Relaxed point defects in Ba2ScInSe4Te (Cmc21)

Each is one defect in a periodic cell, named by the atoms that it adds and removes. Nearby atoms may have rearranged, and its site needn't be the most stable one. Unless it was free, the lattice is the bulk crystal's, which may come from another functional.

Te in place of one Ba atom (Ba11In6Sc6Se24Te7, charge +1, atomic moments summing to 0.6 μB), relaxed in r2SCAN+rVV10:
54
Lattice="-6.3406 -9.2934 0 6.3406 -9.2934 0 0 0 13.6102" pbc="T T T"
Te -0.303 -15.971 0.091
Se 0.006 -13.374 0.487
Se 2.151 -3.902 0.543
Se -2.094 -3.919 0.579
Se 2.105 -10.488 1.743
Se 0.024 -1.195 1.742
Se -2.084 -10.394 1.755
Sc -2.168 -13.104 2.323
Te 4.308 -6.825 2.257
Sc 0.059 -3.968 2.257
Sc 2.214 -13.242 2.363
Te 0.063 -6.849 2.445
Te -4.282 -6.801 2.461
In 4.251 -10.319 3.223
In -4.235 -10.136 3.237
In 0.028 -9.988 3.249
Se -0.008 -12.798 4.075
Se 2.154 -3.57 4.125
Se -2.077 -3.594 4.163
Ba -0.008 -16.028 5.254
Ba -2.127 -6.793 5.269
Ba 2.057 -6.765 5.333
Se 4.198 -9.199 5.49
Se -4.241 -9.245 5.6
Se -0.014 -9.245 5.673
Ba -2.124 -11.551 6.602
Ba 2.123 -11.522 6.606
Ba -0.032 -2.185 6.658
Se -2.132 -14.704 7.324
Se 2.091 -14.685 7.333
Se -0.047 -5.368 7.324
Se -0.017 -17.479 8.569
Se -2.185 -8.192 8.608
Se 2.122 -8.204 8.623
Sc -0.013 -14.668 9.076
Sc -2.139 -5.384 9.11
Sc 2.032 -5.371 9.08
Te -4.226 -11.836 9.269
Te 0.012 -11.785 9.286
Te 4.21 -11.818 9.306
In -0.041 -8.654 10.014
In 4.265 -8.341 10.143
In -4.299 -8.37 10.161
Se -2.168 -14.98 10.85
Se 2.055 -15.018 10.93
Se -0.052 -5.799 10.896
Ba -2.151 -11.79 11.985
Ba 2.173 -11.788 12.038
Ba 0.008 -2.542 12.006
Se -4.294 -9.357 12.472
Se -0.002 -9.38 12.46
Se 4.367 -9.252 12.512
Ba 2.099 -7.015 13.203
Ba -2.203 -7.07 13.333

Te in place of one Ba atom (Ba11In6Sc6Se24Te7, charge -1, atomic moments summing to 0.6 μB), relaxed in r2SCAN+rVV10:
54
Lattice="-6.3406 -9.2934 0 6.3406 -9.2934 0 0 0 13.6102" pbc="T T T"
Te -0.874 -15.295 0.401
Se 0.212 -12.863 0.511
Se 2.076 -3.934 0.513
Se -2.063 -3.901 0.557
Se -2.134 -10.501 1.784
Se 2.167 -10.454 1.826
Se 0.033 -1.249 1.8
Sc -2.169 -13.297 2.234
Sc 2.283 -13.175 2.336
Sc 0.115 -3.99 2.335
Te -0.027 -6.896 2.435
Te -4.274 -6.754 2.496
Te 4.152 -7.116 2.619
In -4.24 -9.591 3.032
In -0.005 -10.08 3.233
In 4.306 -10.119 3.306
Se 0.006 -12.877 4.065
Se 2.163 -3.709 4.102
Se -2.067 -3.565 4.154
Ba -2.119 -6.807 5.245
Ba 0.008 -16.096 5.3
Ba 2.05 -6.82 5.309
Se -4.214 -9.297 5.563
Se -0.029 -9.304 5.652
Se 4.236 -9.288 5.713
Ba -2.128 -11.64 6.477
Ba 0.054 -2.315 6.514
Ba 2.107 -11.584 6.578
Se -2.122 -14.75 7.28
Se 2.104 -14.721 7.307
Se -0.04 -5.45 7.321
Se 0.009 -17.525 8.6
Se 2.114 -8.261 8.605
Se -2.17 -8.243 8.596
Sc 2.086 -5.403 9.033
Sc -0.018 -14.701 9.064
Sc -2.155 -5.414 9.074
Te -4.206 -11.878 9.22
Te -0.012 -11.865 9.234
Te 4.294 -11.87 9.198
In -0.034 -8.415 10.068
In 4.258 -8.368 10.143
In -4.271 -8.354 10.183
Se -2.19 -15.012 10.775
Se 2.123 -15.018 10.887
Se -0.026 -5.779 10.911
Ba 2.221 -11.753 11.901
Ba -2.126 -11.829 11.986
Ba 0.01 -2.495 12.01
Se -0.013 -9.366 12.42
Se -4.244 -9.393 12.467
Se 4.291 -9.327 12.462
Ba 2.148 -7.062 13.318
Ba -2.247 -7.052 13.363

Te in place of one Ba atom (Ba11In6Sc6Se24Te7, charge -3, atomic moments summing to 0.7 μB), loosely relaxed in r2SCAN+rVV10:
54
Lattice="-6.3406 -9.2934 0 6.3406 -9.2934 0 0 0 13.6102" pbc="T T T"
Se -2.094 -3.942 0.596
Se 2.121 -3.948 0.602
Se 0.016 -12.784 0.923
Se 0.031 -1.211 1.826
Se -2.144 -10.377 1.863
Se 2.209 -10.373 1.87
Sc -2.2 -13.126 2.405
Sc 2.236 -13.12 2.396
Te -0.01 -6.809 2.444
Te -4.419 -6.71 2.429
Sc 0.019 -3.948 2.417
Te 4.381 -6.716 2.45
In -4.273 -9.483 3.072
In 4.34 -9.508 3.09
In 0.028 -10.292 3.309
Se -2.091 -3.575 4.188
Se 2.119 -3.585 4.193
Se 0.012 -12.815 4.341
Ba -2.169 -6.779 5.143
Ba 2.159 -6.792 5.153
Ba -0.005 -16.019 5.392
Se -4.25 -9.243 5.614
Se -0.001 -9.229 5.615
Se 4.263 -9.248 5.627
Ba 0.013 -2.277 6.476
Ba -2.127 -11.549 6.615
Ba 2.141 -11.549 6.618
Se -0.005 -5.453 7.129
Se 2.131 -14.721 7.345
Se -2.138 -14.724 7.353
Se -2.093 -8.344 8.5
Se 2.082 -8.347 8.506
Se -0.012 -17.521 8.675
Sc -2.002 -5.415 8.894
Sc 1.989 -5.416 8.895
Te -4.255 -11.869 9.238
Te 4.288 -11.874 9.233
Te 0.009 -11.953 9.261
Sc 0.002 -14.825 9.382
In -4.176 -8.494 10.13
In 4.159 -8.479 10.142
In -0.008 -8.44 10.059
Se -3.7 -5.88 10.807
Se 3.682 -5.877 10.813
Se -0.01 -5.82 10.837
Ba -2.056 -12.039 12.026
Ba 2.077 -12.035 12.015
Ba 0.009 -2.564 12.045
Te -0.01 -15.288 12.195
Se -4.165 -9.516 12.432
Se 4.165 -9.523 12.434
Se 0 -9.416 12.398
Ba 2.225 -7.158 13.448
Ba -2.23 -7.147 13.44

Te in place of one Sc atom (Ba12In6Sc5Se24Te7, charge +1), relaxed in r2SCAN+rVV10:
54
Lattice="-6.3406 -9.2934 0 6.3406 -9.2934 0 0 0 13.6102" pbc="T T T"
Se 0.009 -13.187 0.535
Se -2.097 -3.917 0.541
Se 2.114 -3.918 0.542
Se -2.098 -10.366 1.766
Se 2.129 -10.363 1.764
Se 0.014 -1.076 1.767
Sc -2.105 -13.198 2.271
Sc 2.134 -13.195 2.273
Sc 0.012 -3.892 2.275
Te -4.247 -6.741 2.473
Te -0.008 -6.734 2.488
Te 4.235 -6.744 2.474
In 0.015 -10.165 3.27
In -4.215 -10.139 3.267
In 4.242 -10.132 3.269
Se 0.011 -12.796 4.128
Se -2.111 -3.497 4.127
Se 2.134 -3.502 4.128
Ba -0.001 -16.056 5.202
Ba -2.116 -6.776 5.19
Ba 2.106 -6.764 5.184
Se -4.234 -9.212 5.628
Se 0.003 -9.212 5.622
Se 4.236 -9.206 5.63
Ba -2.125 -11.48 6.562
Ba 2.136 -11.479 6.562
Ba 0.004 -2.238 6.587
Se -2.136 -14.659 7.302
Se 2.131 -14.652 7.304
Se -0.005 -5.415 7.334
Se 0.002 -17.72 8.541
Se -2.101 -8.247 8.558
Se 2.085 -8.236 8.557
Te -0.013 -14.661 9.045
Sc -2.077 -5.402 9.081
Sc 2.056 -5.398 9.083
Te -4.204 -11.855 9.283
Te 0.003 -11.886 9.297
Te 4.221 -11.854 9.287
In 4.211 -8.558 10.045
In -4.219 -8.543 10.055
In -0.007 -8.291 10.097
Se -2.199 -15.119 10.898
Se 2.19 -15.112 10.904
Se -0.006 -5.741 10.95
Ba -2.137 -11.851 12.072
Ba 2.147 -11.849 12.071
Ba 0.007 -2.512 12.052
Se -4.22 -9.367 12.449
Se -0.002 -9.396 12.366
Se 4.222 -9.367 12.446
Ba -0.002 -16.353 13.391
Ba -2.107 -7.097 13.454
Ba 2.102 -7.108 13.458

Te in place of one Sc atom (Ba12In6Sc5Se24Te7, charge -1), loosely relaxed in r2SCAN+rVV10:
54
Lattice="-6.3406 -9.2934 0 6.3406 -9.2934 0 0 0 13.6102" pbc="T T T"
Se 0.005 -13.167 0.535
Se -2.096 -3.924 0.547
Se 2.104 -3.924 0.548
Se -2.116 -10.366 1.774
Se 2.139 -10.366 1.773
Se 0.01 -1.064 1.756
Sc -2.119 -13.209 2.263
Sc 2.134 -13.208 2.263
Sc 0.009 -3.894 2.264
Te -4.285 -6.738 2.484
Te -0.012 -6.735 2.475
Te 4.265 -6.737 2.489
In -4.238 -10.165 3.283
In 0.01 -10.197 3.265
In 4.256 -10.176 3.285
Se 0.008 -12.813 4.111
Se -2.101 -3.508 4.118
Se 2.112 -3.505 4.111
Ba -2.074 -6.843 5.172
Ba 2.063 -6.832 5.167
Ba -0.008 -15.994 5.287
Se 0.002 -9.29 5.628
Se -4.247 -9.226 5.635
Se 4.249 -9.223 5.631
Ba -2.153 -11.547 6.611
Ba 2.161 -11.533 6.619
Ba 0.003 -2.261 6.675
Se -2.548 -14.673 7.285
Se 2.539 -14.667 7.292
Se 0.001 -5.451 7.327
Te 0.012 -14.314 8.238
Se 0.001 -17.747 8.511
Se -2.102 -8.311 8.612
Se 2.102 -8.309 8.609
Sc -1.985 -5.435 9.183
Sc 1.988 -5.437 9.175
Te -4.227 -11.896 9.315
Te 4.24 -11.895 9.329
Te 0.006 -11.765 9.282
In 0.004 -8.368 10.116
In -4.278 -8.234 10.084
In 4.278 -8.224 10.082
Se -0.006 -5.816 11.048
Se -2.373 -15.086 11.073
Se -3.959 -5.8 11.082
Ba -2.156 -11.878 12.029
Ba 2.163 -11.874 12.034
Ba 0.005 -2.5 12.029
Se -0.004 -9.467 12.4
Se -4.243 -9.368 12.392
Se 4.244 -9.368 12.385
Ba -0.004 -16.305 13.307
Ba -2.112 -7.154 13.461
Ba 2.109 -7.157 13.458

Te in place of one Sc atom (Ba12In6Sc5Se24Te7, charge -3), loosely relaxed in r2SCAN+rVV10:
54
Lattice="-6.3406 -9.2934 0 6.3406 -9.2934 0 0 0 13.6102" pbc="T T T"
Ba -0.018 -16.545 0.003
Se -2.094 -3.892 0.532
Se 2.124 -3.895 0.493
Se 0.003 -13.209 0.577
Se -2.108 -10.363 1.731
Se 2.11 -10.361 1.726
Se 0.015 -1.062 1.704
Sc -2.111 -13.2 2.237
Sc 2.142 -13.187 2.248
Sc 0.015 -3.89 2.22
Te 0.004 -6.706 2.496
Te -4.257 -6.711 2.57
Te 4.209 -6.715 2.553
In -4.229 -10.142 3.247
In 4.239 -10.148 3.225
In 0.001 -10.201 3.257
Se 0.007 -12.796 4.121
Se -2.089 -3.472 4.073
Se 2.105 -3.473 4.061
Ba -2.118 -6.788 5.234
Ba 2.105 -6.81 5.22
Ba 0.005 -15.931 5.584
Se -0.018 -9.258 5.594
Se -4.233 -9.224 5.593
Se 4.255 -9.223 5.566
Ba -2.151 -11.56 6.605
Ba 2.144 -11.526 6.604
Ba 0.009 -2.195 6.605
Se 0.014 -5.353 7.154
Se -2.334 -14.657 7.251
Se 2.331 -14.621 7.29
Se -0.06 -17.899 8.385
Se 2.054 -8.213 8.471
Se -2.225 -8.149 8.518
Sc -1.952 -5.372 8.932
Sc 2 -5.398 8.938
Te -4.221 -11.869 9.238
Te 4.239 -11.822 9.219
Te -0.012 -11.607 9.173
In -0.091 -8.903 9.841
In 4.228 -8.312 9.933
In -4.442 -8.005 10.018
Te 0.18 -14.926 10.703
Se 0.05 -5.813 10.897
Se 3.734 -5.835 10.972
Se -3.412 -5.652 11.12
Ba -2.096 -11.884 11.909
Ba 2.101 -11.877 11.916
Ba 0.006 -2.569 11.904
Se -4.223 -9.325 12.25
Se 4.205 -9.371 12.297
Se -0.008 -9.397 12.394
Ba 2.06 -7.139 13.396
Ba -2.071 -7.198 13.498

Te in place of one Sc atom (Ba12In6Sc5Se24Te7, charge -2, atomic moments summing to 0.6 μB), loosely relaxed in r2SCAN+rVV10:
54
Lattice="-6.3406 -9.2934 0 6.3406 -9.2934 0 0 0 13.6102" pbc="T T T"
Se -2.105 -3.907 0.509
Se 2.116 -3.905 0.506
Se 0.007 -13.159 0.601
Se 0.014 -1.045 1.696
Se -2.111 -10.36 1.761
Se 2.135 -10.354 1.758
Sc 0.008 -3.876 2.23
Sc -2.125 -13.198 2.264
Sc 2.143 -13.19 2.268
Te -4.293 -6.723 2.51
Te -0.009 -6.7 2.463
Te 4.269 -6.73 2.508
In 4.271 -10.136 3.247
In 0.011 -10.222 3.272
In -4.247 -10.147 3.253
Se 0.006 -12.812 4.142
Se -2.081 -3.477 4.073
Se 2.098 -3.483 4.074
Ba -2.12 -6.82 5.159
Ba 2.112 -6.82 5.159
Ba -0.004 -15.946 5.546
Se -0.001 -9.27 5.608
Se -4.242 -9.232 5.604
Se 4.254 -9.227 5.601
Ba -2.149 -11.57 6.601
Ba 2.161 -11.558 6.594
Ba 0.006 -2.192 6.647
Se -0.002 -5.382 7.13
Se -2.348 -14.675 7.238
Se 2.345 -14.667 7.24
Se 0 -17.798 8.495
Se -2.105 -8.285 8.481
Se 2.092 -8.296 8.482
Sc -1.991 -5.421 8.885
Sc 1.987 -5.427 8.88
Te 0.012 -11.614 9.229
Te -4.218 -11.901 9.264
Te 4.239 -11.89 9.264
In -0.007 -8.635 10.022
In -4.241 -8.251 9.981
In 4.234 -8.29 9.976
Te -0.008 -14.602 10.467
Se 0.002 -5.904 10.863
Se -3.652 -5.773 10.979
Se 3.66 -5.792 10.967
Ba 0.007 -2.562 11.941
Ba -2.11 -11.85 11.985
Ba 2.121 -11.843 11.991
Se -4.243 -9.335 12.313
Se 4.239 -9.338 12.325
Se -0.005 -9.405 12.48
Ba -0.003 -16.366 13.44
Ba -2.095 -7.145 13.472
Ba 2.082 -7.143 13.465

Te in place of one In atom (Ba12In5Sc6Se24Te7, charge +1), loosely relaxed in r2SCAN+rVV10:
54
Lattice="-6.3406 -9.2934 0 6.3406 -9.2934 0 0 0 13.6102" pbc="T T T"
Se 0.005 -13.159 0.543
Se 2.062 -3.953 0.529
Se -2.059 -3.943 0.531
Se -2.302 -10.396 1.685
Se 2.315 -10.38 1.693
Se 0.008 -1.066 1.747
Sc -2.16 -13.173 2.232
Sc 2.163 -13.17 2.233
Sc 0.003 -3.838 2.266
Te 0.006 -6.87 2.473
Te -4.24 -6.695 2.486
Te 4.236 -6.697 2.488
Te 0.005 -9.858 3.193
In -4.283 -10.132 3.3
In 4.301 -10.139 3.308
Se 0.006 -12.536 4.052
Se -2.081 -3.503 4.115
Se 2.094 -3.503 4.114
Ba -0.001 -16.062 5.229
Ba -2.136 -6.703 5.237
Ba 2.133 -6.702 5.237
Se -4.207 -9.21 5.645
Se 4.217 -9.211 5.649
Se 0.007 -9.189 5.705
Ba -2.129 -11.54 6.626
Ba 2.142 -11.541 6.629
Ba 0.007 -2.237 6.614
Se -2.104 -14.696 7.333
Se 2.092 -14.696 7.33
Se -0.008 -5.414 7.343
Se -0.013 -17.519 8.55
Se -2.128 -8.234 8.563
Se 2.102 -8.236 8.562
Sc -0.01 -14.704 9.081
Sc -2.123 -5.413 9.08
Sc 2.098 -5.412 9.08
Te -4.216 -11.869 9.276
Te 0.009 -11.858 9.281
Te 4.237 -11.87 9.279
In -4.251 -8.487 10.062
In -0.013 -8.485 10.069
In 4.225 -8.49 10.061
Se -2.123 -15.114 10.913
Se 2.106 -15.112 10.917
Se -0.009 -5.828 10.915
Ba -2.122 -11.868 12.01
Ba 2.131 -11.863 12.008
Ba 0.007 -2.567 11.997
Se -4.248 -9.391 12.428
Se -0.001 -9.407 12.436
Se 4.251 -9.393 12.428
Ba -0.003 -16.336 13.396
Ba -2.132 -7.1 13.365
Ba 2.13 -7.108 13.367

Ba in place of one Se atom (Ba13In6Sc6Se23Te6, charge +2), relaxed in r2SCAN+rVV10:
54
Lattice="-6.3406 -9.2934 0 6.3406 -9.2934 0 0 0 13.6102" pbc="T T T"
Se 0.005 -13.097 0.431
Se -2.103 -3.83 0.48
Se 2.115 -3.834 0.476
Se 0.013 -1.113 1.748
Se -2.088 -10.352 1.756
Se 2.115 -10.351 1.764
Sc 0.016 -3.907 2.129
Sc -2.03 -13.167 2.188
Sc 2.042 -13.165 2.188
Te -0.009 -6.774 2.548
Te -4.163 -6.733 2.472
Te 4.147 -6.729 2.473
In -4.213 -10.195 3.197
In 4.242 -10.223 3.207
In 0.01 -9.776 3.194
Se 0.01 -12.776 4.034
Se -2.19 -3.611 4.013
Se 2.206 -3.605 4.01
Ba -0.004 -15.88 4.985
Ba -2.172 -6.881 5.306
Ba 2.162 -6.883 5.301
Se -4.28 -9.341 5.59
Se 4.295 -9.335 5.589
Se -0.001 -9.291 5.696
Ba 0.004 -2.886 6.134
Ba -2.085 -11.68 6.48
Ba 2.102 -11.669 6.486
Se -0.007 -5.699 7.413
Se -1.967 -14.917 7.469
Se 1.957 -14.905 7.475
Ba 0.01 -18.535 7.898
Se -2.313 -8.205 8.813
Se 2.288 -8.224 8.807
Te -4.311 -11.869 9.083
Te 4.323 -11.852 9.095
Sc -2.101 -5.419 9.147
Sc 2.092 -5.431 9.148
Sc -0.01 -14.476 9.246
Te 0.007 -11.7 9.224
In -0.011 -8.4 10.106
In -4.47 -7.955 10.399
In 4.445 -7.981 10.394
Se -0.004 -5.728 10.952
Se -2.183 -14.768 11.098
Se 2.164 -14.75 11.094
Ba -2.147 -11.612 11.966
Ba 2.156 -11.604 11.971
Ba 0.005 -2.462 11.979
Se -0.007 -9.288 12.489
Se -4.278 -9.271 12.554
Se 4.271 -9.271 12.565
Ba -2.105 -7.002 13.409
Ba 2.089 -7.008 13.413
Ba -0.007 -16.269 13.537

Ba in place of one Se atom (Ba13In6Sc6Se23Te6, charge +4), relaxed in r2SCAN+rVV10:
54
Lattice="-6.3406 -9.2934 0 6.3406 -9.2934 0 0 0 13.6102" pbc="T T T"
Se 0.014 -13.006 0.473
Se -2.073 -3.732 0.643
Se 2.086 -3.698 0.644
Se 0.011 -0.978 1.73
Se -2.07 -10.245 1.845
Se 2.116 -10.26 1.883
Sc -2.08 -13.054 2.352
Sc 2.106 -13.067 2.352
Te 0.001 -6.733 2.358
Sc 0.009 -3.822 2.352
Te -4.341 -6.606 2.508
Te 4.318 -6.597 2.503
In -4.261 -9.986 3.266
In 4.304 -9.992 3.288
In 0.01 -10.093 3.44
Se -2.115 -3.407 4.149
Se 2.147 -3.398 4.144
Se 0.008 -12.71 4.172
Ba -0.007 -16.021 5.24
Ba -2.136 -6.648 5.165
Ba 2.132 -6.649 5.164
Se -4.236 -9.152 5.628
Se 4.243 -9.154 5.645
Se 0 -9.063 5.72
Ba 0.015 -2.266 6.49
Ba -2.09 -11.381 6.667
Ba 2.101 -11.382 6.662
Se -1.986 -14.553 7.375
Se 1.962 -14.551 7.38
Se -0.007 -5.536 7.597
Se -2.364 -8.177 8.278
Se 2.319 -8.156 8.276
Se -0.029 -17.739 8.649
Sc -2.365 -5.565 9.019
Sc 2.345 -5.541 9.028
Sc -0.017 -15.111 9.111
Te -4.323 -11.956 9.276
Te 4.357 -11.977 9.259
In -0.022 -8.385 9.349
Te 0.018 -11.149 9.77
In 4.087 -9.089 9.922
In -4.153 -9.044 9.938
Se -2.056 -15.27 10.887
Se 2.038 -15.304 10.884
Se -0.015 -6.596 11.233
Ba 2.314 -12.371 11.917
Ba -2.291 -12.318 11.931
Ba -0.005 -2.326 12.183
Se -3.834 -9.436 12.428
Se 3.77 -9.437 12.423
Ba 0.072 -9.629 13.125
Ba -0.015 -16.506 13.37
Ba -2.333 -6.75 13.525
Ba 2.322 -6.69 13.502

Ba in place of one Se atom (Ba13In6Sc6Se23Te6, charge -4), relaxed in r2SCAN+rVV10:
54
Lattice="-6.3406 -9.2934 0 6.3406 -9.2934 0 0 0 13.6102" pbc="T T T"
Se -0.099 -13.003 0.493
Se -2.083 -3.672 0.536
Ba -0.723 -9.834 0.638
Se 2.206 -3.916 0.564
Se 2.277 -10.029 0.679
Se -0.122 -1.183 1.901
Sc 2.149 -12.283 2.244
Te -0.027 -6.881 2.259
Sc -2.194 -13.305 2.438
Te 4.227 -6.904 2.4
Te -4.234 -6.514 2.403
Sc 0.03 -3.884 2.369
In -4.301 -9.297 2.716
Se -2.173 -10.747 3.108
In 3.839 -10.077 3.271
In 0.575 -10.136 3.653
Se -2.057 -3.712 4.129
Se 0.102 -13.022 4.16
Se 1.988 -3.902 4.185
Ba -0.038 -16.086 5.228
Ba -2.128 -6.88 5.218
Ba 2.09 -6.929 5.287
Se -4.349 -9.22 5.432
Se 4.266 -9.246 5.773
Se -0.018 -9.215 6.019
Ba 0.026 -2.302 6.301
Ba -2.186 -11.52 6.354
Ba 2.171 -11.611 6.516
Se 2.17 -14.728 7.34
Se -2.195 -14.646 7.275
Se -0.023 -5.448 7.35
Se 0.036 -17.327 8.298
Se 1.978 -8.206 8.77
Se -2.125 -8.234 8.879
Sc -0.055 -14.756 9.012
Te -4.299 -11.892 9.148
Sc -2.086 -5.6 9.086
Sc 2.104 -5.487 9.06
Te 4.398 -11.869 9.152
Te -0.018 -11.844 9.172
In 4.336 -8.936 9.526
In -4.449 -8.777 10.318
In -0.075 -8.78 10.556
Se -2.071 -15.046 10.858
Se 2.054 -14.986 10.907
Se 0.039 -5.65 10.986
Ba -2.21 -12.051 11.733
Ba 2.246 -11.816 11.772
Se 4.428 -9.243 12.047
Ba 0.169 -2.324 12.168
Ba -2.183 -6.551 13.144
Ba 2.263 -7.016 13.162
Ba 0.091 -16.338 13.254
Se -3.735 -9.404 13.262

Ba in place of one Se atom (Ba13In6Sc6Se23Te6, charge +1, atomic moments summing to 0.6 μB), relaxed in r2SCAN+rVV10:
54
Lattice="-6.3406 -9.2934 0 6.3406 -9.2934 0 0 0 13.6102" pbc="T T T"
Se 0.006 -13.109 0.436
Se -2.098 -3.826 0.493
Se 2.11 -3.83 0.488
Se -2.08 -10.36 1.759
Se 2.109 -10.356 1.767
Se 0.013 -1.115 1.76
Sc 0.015 -3.914 2.144
Sc -2.032 -13.172 2.194
Sc 2.046 -13.169 2.193
Te -0.011 -6.779 2.546
Te -4.17 -6.734 2.468
Te 4.156 -6.731 2.467
In -4.205 -10.18 3.199
In 4.234 -10.2 3.212
In 0.011 -9.805 3.208
Se 0.01 -12.776 4.047
Se -2.19 -3.598 4.026
Se 2.207 -3.594 4.023
Ba -0.006 -15.886 5.003
Ba -2.167 -6.867 5.323
Ba 2.155 -6.87 5.316
Se -4.282 -9.327 5.591
Se 4.293 -9.322 5.595
Se 0 -9.289 5.699
Ba 0.005 -2.835 6.141
Ba -2.088 -11.663 6.517
Ba 2.103 -11.658 6.521
Se -0.007 -5.64 7.394
Se -1.984 -14.889 7.451
Se 1.959 -14.887 7.459
Ba 0.014 -18.554 7.959
Se -2.238 -8.189 8.766
Se 2.214 -8.202 8.761
Te -4.302 -11.866 9.102
Te 4.315 -11.855 9.111
Te 0.01 -11.755 9.24
Sc -2.108 -5.437 9.152
Sc 2.091 -5.445 9.151
Sc -0.022 -14.547 9.265
In -0.01 -8.384 10.085
In -4.465 -8.013 10.34
In 4.451 -8.03 10.325
Se -0.008 -5.706 10.959
Se -2.207 -14.783 11.096
Se 2.188 -14.77 11.092
Ba -2.148 -11.623 11.956
Ba 2.161 -11.618 11.957
Ba 0.005 -2.414 11.989
Se -0.005 -9.285 12.466
Se -4.23 -9.27 12.574
Se 4.229 -9.267 12.57
Ba -2.105 -6.997 13.389
Ba 2.093 -7.003 13.391
Ba -0.007 -16.291 13.486

Ba in place of one Se atom (Ba13In6Sc6Se23Te6, charge -3, atomic moments summing to 0.6 μB), relaxed in r2SCAN+rVV10:
54
Lattice="-6.3406 -9.2934 0 6.3406 -9.2934 0 0 0 13.6102" pbc="T T T"
Se -0.127 -12.992 0.476
Se -2.076 -3.673 0.523
Ba -0.756 -9.819 0.611
Se 2.197 -3.897 0.561
Se 2.264 -10.105 0.844
Se -0.135 -1.153 1.897
Sc 2.116 -12.48 2.262
Te -0.044 -6.869 2.254
Sc 0.036 -3.872 2.336
Sc -2.197 -13.285 2.439
Te 4.232 -6.879 2.403
Te -4.241 -6.439 2.383
In -4.238 -9.275 2.628
Se -2.059 -10.713 3.139
In 3.887 -10.068 3.238
In 0.674 -10.233 3.729
Se -2.088 -3.629 4.107
Se 0.085 -13.042 4.181
Se 1.987 -3.847 4.159
Ba -0.028 -16.099 5.23
Ba -2.128 -6.871 5.185
Se -4.34 -9.222 5.349
Ba 2.079 -6.894 5.255
Se 4.239 -9.246 5.706
Se -0.012 -9.199 6.012
Ba 0.028 -2.272 6.312
Ba -2.182 -11.511 6.379
Ba 2.167 -11.605 6.585
Se -2.182 -14.666 7.268
Se 2.173 -14.742 7.33
Se -0.025 -5.439 7.325
Se 0.031 -17.395 8.326
Se 1.984 -8.232 8.754
Se -2.094 -8.236 8.851
Sc -0.049 -14.774 9.008
Sc 2.106 -5.502 9.043
Te -4.313 -11.907 9.129
Sc -2.08 -5.593 9.063
Te -0.026 -11.869 9.193
Te 4.396 -11.861 9.19
In 4.318 -8.912 9.611
In -4.397 -8.784 10.297
In -0.055 -8.737 10.554
Se -2.081 -15.07 10.854
Se 2.045 -14.997 10.893
Se 0.05 -5.664 10.967
Ba -2.24 -12.064 11.707
Ba 2.225 -11.822 11.796
Se 4.387 -9.258 12.132
Ba 0.155 -2.32 12.153
Ba -2.194 -6.535 13.121
Ba 2.247 -7.011 13.192
Ba 0.071 -16.308 13.251
Se -3.79 -9.378 13.316

Ba in place of one Te atom (Ba13In6Sc6Se24Te5, charge +2), relaxed in r2SCAN+rVV10:
54
Lattice="-6.3406 -9.2934 0 6.3406 -9.2934 0 0 0 13.6102" pbc="T T T"
Se 0.005 -13.257 0.633
Se -2.06 -4.008 0.611
Se 2.074 -4.012 0.61
Se 0.021 -1.238 1.808
Se -2.107 -10.558 1.939
Se 2.143 -10.559 1.955
Sc -2.149 -13.292 2.352
Sc 2.162 -13.291 2.352
Te -4.19 -6.867 2.409
Te 4.157 -6.87 2.417
Sc 0.01 -3.949 2.372
Te -0.023 -6.936 2.486
In -4.257 -9.634 3.113
In 4.301 -9.636 3.115
In 0.013 -9.696 3.196
Se 0.009 -13.021 4.084
Se -1.991 -3.736 4.147
Se 2.014 -3.736 4.149
Ba -0.002 -16.078 5.213
Ba -2.122 -6.768 5.362
Ba 2.108 -6.772 5.361
Se -4.248 -9.243 5.643
Se 4.259 -9.236 5.644
Se -0.001 -9.329 5.791
Ba -2.246 -11.693 5.929
Ba 2.265 -11.679 5.917
Ba 0.003 -2.248 6.593
Se -1.934 -14.554 7.408
Se 1.917 -14.526 7.397
Se -0.007 -5.331 7.577
Se -0.014 -17.747 8.594
Se 2.181 -8.061 8.574
Se -2.228 -8.044 8.564
Ba 0.004 -10.707 8.897
Sc -2.391 -5.285 9.121
Sc 2.37 -5.298 9.12
Sc 0.004 -15.198 9.151
Te -3.709 -11.698 9.189
Te 3.714 -11.688 9.193
In -0.022 -7.606 9.891
In -4.199 -8.877 10.019
In 4.169 -8.858 10.041
Se -2.035 -15.017 10.953
Se 2.023 -14.999 10.963
Se 0.006 -5.415 11.155
Se -0.008 -9.483 11.832
Ba 0.003 -2.421 12.156
Ba -2.178 -11.906 12.37
Ba 2.185 -11.899 12.378
Se -4.201 -9.358 12.52
Se 4.199 -9.364 12.544
Ba -0.01 -16.338 13.319
Ba -2.074 -7.098 13.276
Ba 2.056 -7.111 13.287
